Relaxed structures from a DFT study of these cases:
- the sublimation Ta2(NEt2)4Cl6(s) → Ta2(NEt2)4Cl6(g); molecular crystal, 2 formula units per primitive cell
- the sublimation 1/2 Ta2(NEt2)4Cl6(s) → TaC8Cl3H20N2(g); molecular crystal, 2 formula units per primitive cell
- solid Ta2(NEt2)4Cl6; molecular crystal, 2 formula units per primitive cell
- gaseous Ta2(NEt2)4Cl6; 2 formula units per primitive cell
- gaseous TaC8Cl3H20N2, the monomer of Ta2(NEt2)4Cl6; 2 formula units per primitive cell

They can include metastable forms, forms that only their symmetry keeps from distorting, and reference structures, such as a clean host or a free molecule. Many lattices were held, and may come from another functional.

The crystal (TaC8Cl3H20N2), relaxed in rev-vdW-DF2 with the lattice free:
{"group": "P-1", "cell": {"a": 9.167, "b": 10.955, "c": 14.092, "alpha": 83.43, "beta": 87.66, "gamma": 87.48}, "sites": [["C", "2i", 0.0425, 0.3564, 0.4088], ["C", "2i", 0.0468, 0.5144, 0.1628], ["C", "2i", 0.057, 0.3917, 0.7947], ["C", "2i", 0.0842, 0.759, 0.348], ["C", "2i", 0.1224, 0.7568, 0.2418], ["C", "2i", 0.1628, 0.2677, 0.4501], ["C", "2i", 0.2172, 0.0988, 0.2999], ["C", "2i", 0.2454, 0.9206, 0.5712], ["C", "2i", 0.2813, 0.2258, 0.295], ["C", "2i", 0.2827, 0.6897, 0.7271], ["C", "2i", 0.338, 0.6979, 0.8269], ["C", "2i", 0.3696, 0.2356, 0.9855], ["C", "2i", 0.3716, 0.3758, 0.9787], ["C", "2i", 0.3746, 0.1924, 0.8179], ["C", "2i", 0.3764, 0.8736, 0.6302], ["C", "2i", 0.4832, 0.0823, 0.8214], ["Cl", "2i", 0.0321, 0.2495, 0.0454], ["Cl", "2i", 0.1159, 0.9911, 0.8028], ["Cl", "2i", 0.1643, 0.9545, 0.0392], ["Cl", "2i", 0.3223, 0.514, 0.5186], ["Cl", "2i", 0.4503, 0.5135, 0.2937], ["Cl", "2i", 0.4903, 0.2328, 0.5724], ["H", "2i", 0, 0.5771, 0.8258], ["H", "2i", 0.0029, 0.8336, 0.3592], ["H", "2i", 0.0143, 0.3363, 0.3373], ["H", "2i", 0.0408, 0.6712, 0.3806], ["H", "2i", 0.0573, 0.6504, 0.5451], ["H", "2i", 0.0631, 0.539, 0.0852], ["H", "2i", 0.0722, 0.4157, 0.7166], ["H", "2i", 0.0783, 0.4518, 0.403], ["H", "2i", 0.1025, 0.0978, 0.3263], ["H", "2i", 0.1247, 0.1725, 0.4604], ["H", "2i", 0.1416, 0.8918, 0.607], ["H", "2i", 0.1543, 0.5076, 0.1957], ["H", "2i", 0.1652, 0.393, 0.8255], ["H", "2i", 0.1675, 0.8454, 0.2128], ["H", "2i", 0.178, 0.7429, 0.7182], ["H", "2i", 0.1839, 0.7736, 0.3856], ["H", "2i", 0.1902, 0.2901, 0.5213], ["H", "2i", 0.2092, 0.6856, 0.2317], ["H", "2i", 0.2135, 0.2938, 0.25], ["H", "2i", 0.2189, 0.0704, 0.2273], ["H", "2i", 0.2431, 0.0219, 0.5616], ["H", "2i", 0.2535, 0.8873, 0.5003], ["H", "2i", 0.2565, 0.6616, 0.8814], ["H", "2i", 0.2598, 0.4157, 0.9856], ["H", "2i", 0.2621, 0.5936, 0.7178], ["H", "2i", 0.2811, 0.0299, 0.346], ["H", "2i", 0.3009, 0.1909, 0.7582], ["H", "2i", 0.3204, 0.1982, 0.0547], ["H", "2i", 0.3547, 0.7937, 0.8392], ["H", "2i", 0.37, 0.9122, 0.6994], ["H", "2i", 0.3901, 0.2244, 0.2592], ["H", "2i", 0.4221, 0.4149, 0.9103], ["H", "2i", 0.4255, 0.9957, 0.8364], ["H", "2i", 0.4325, 0.2793, 0.8038], ["H", "2i", 0.4353, 0.4035, 0.0365], ["H", "2i", 0.436, 0.9151, 0.1234], ["H", "2i", 0.441, 0.6436, 0.837], ["H", "2i", 0.4571, 0.9174, 0.248], ["H", "2i", 0.4779, 0.9053, 0.5925], ["H", "2i", 0.4823, 0.1959, 0.9814], ["N", "2i", 0.0048, 0.2656, 0.8142], ["N", "2i", 0.2859, 0.1953, 0.9083], ["N", "2i", 0.2971, 0.2709, 0.3888], ["N", "2i", 0.387, 0.7373, 0.6506], ["Ta", "2i", 0.085, 0.1409, 0.911], ["Ta", "2i", 0.4693, 0.3541, 0.4229]]}

A free molecule (16 C, 6 Cl, 40 H, 4 N and 2 Ta atoms), relaxed in rev-vdW-DF2:
68
pbc="F F F"
H -1.892 -2.504 3.618
H -2.007 -4.171 4.245
H -3.226 -3.573 3.099
H -1.877 -4.708 -1.274
H -3.647 -4.738 -1.074
H -2.614 -5.558 0.116
H 2.121 -3.865 -1.873
H 2.358 -5.607 -1.565
H 3.513 -4.429 -0.906
H 2.163 -3.266 3.459
H 2.981 -4.654 2.682
H 3.934 -3.276 3.27
H 1.892 2.504 -3.618
H 2.007 4.171 -4.245
H 3.226 3.573 -3.099
H 1.877 4.708 1.274
H 3.647 4.738 1.074
H 2.614 5.558 -0.116
H -2.121 3.865 1.873
H -2.358 5.607 1.565
H -3.513 4.429 0.906
H -2.163 3.266 -3.459
H -2.981 4.654 -2.682
H -3.934 3.276 -3.27
H -0.228 -4.063 2.538
H -1.554 -5.082 1.95
H -2.749 -2.516 -0.423
H -3.473 -3.317 0.976
H 0.544 -4.763 -0.119
H 1.925 -5.25 0.881
H 3.703 -3.111 0.786
H 2.903 -1.76 1.595
H 0.228 4.063 -2.538
H 1.554 5.082 -1.95
H 2.749 2.516 0.423
H 3.473 3.317 -0.976
H -0.544 4.763 0.119
H -1.925 5.25 -0.881
H -3.703 3.111 -0.786
H -2.903 1.76 -1.595
Cl 0.394 -1.077 2.703
Cl -0.272 -2.327 -1.77
Cl 0.272 2.327 1.77
Cl -0.394 1.077 -2.703
Cl 1.642 -0.019 -0.284
Cl -1.642 0.019 0.284
N -1.366 -3.208 0.997
N 1.595 -3.169 0.751
N 1.366 3.208 -0.997
N -1.595 3.169 -0.751
C -2.157 -3.539 3.356
C -2.69 -4.674 -0.534
C 2.45 -4.602 -1.126
C 2.985 -3.559 2.791
C 2.157 3.539 -3.356
C 2.69 4.674 0.534
C -2.45 4.602 1.126
C -2.985 3.559 -2.791
C -1.278 -4.043 2.212
C -2.632 -3.368 0.26
C 1.585 -4.51 0.132
C 2.855 -2.847 1.443
C 1.278 4.043 -2.212
C 2.632 3.368 -0.26
C -1.585 4.51 -0.132
C -2.855 2.847 -1.443
Ta 0.07 -1.943 0.532
Ta -0.07 1.943 -0.532

A free molecule (8 C, 3 Cl, 20 H, 2 N and 1 Ta atoms), relaxed in rev-vdW-DF2:
34
pbc="F F F"
H -2.872 -1.857 0.86
H -3.046 -0.958 2.392
H -2.175 -2.506 2.373
H 2.071 -2.02 2.136
H 1.654 -3.692 2.594
H 0.669 -2.344 3.2
H 2.832 1.986 -0.685
H 2.373 3.153 0.585
H 1.886 3.446 -1.098
H -2.121 2.184 -1.913
H -1.043 3.564 -1.546
H -1.511 3.226 -3.226
H -1.333 0.137 1.025
H -0.553 -0.569 2.45
H 0.939 -3.288 0.272
H -0.493 -3.524 1.282
H 0.928 1.184 0.765
H -0.058 2.563 0.252
H 0.835 2.408 -2.794
H -0.268 1.1 -3.238
Cl -2.031 -0.857 -1.843
Cl 2.603 -1.007 -0.684
Cl 0.679 -2.214 -3.001
N -0.16 -1.546 0.618
N 0.298 1.096 -1.228
C -2.366 -1.588 1.798
C 1.237 -2.709 2.331
C 2.037 2.663 -0.341
C -1.252 2.758 -2.265
C -1.077 -0.821 1.509
C 0.353 -2.839 1.09
C 0.752 1.882 -0.071
C -0.046 1.837 -2.449
Ta 0.26 -0.849 -1.151
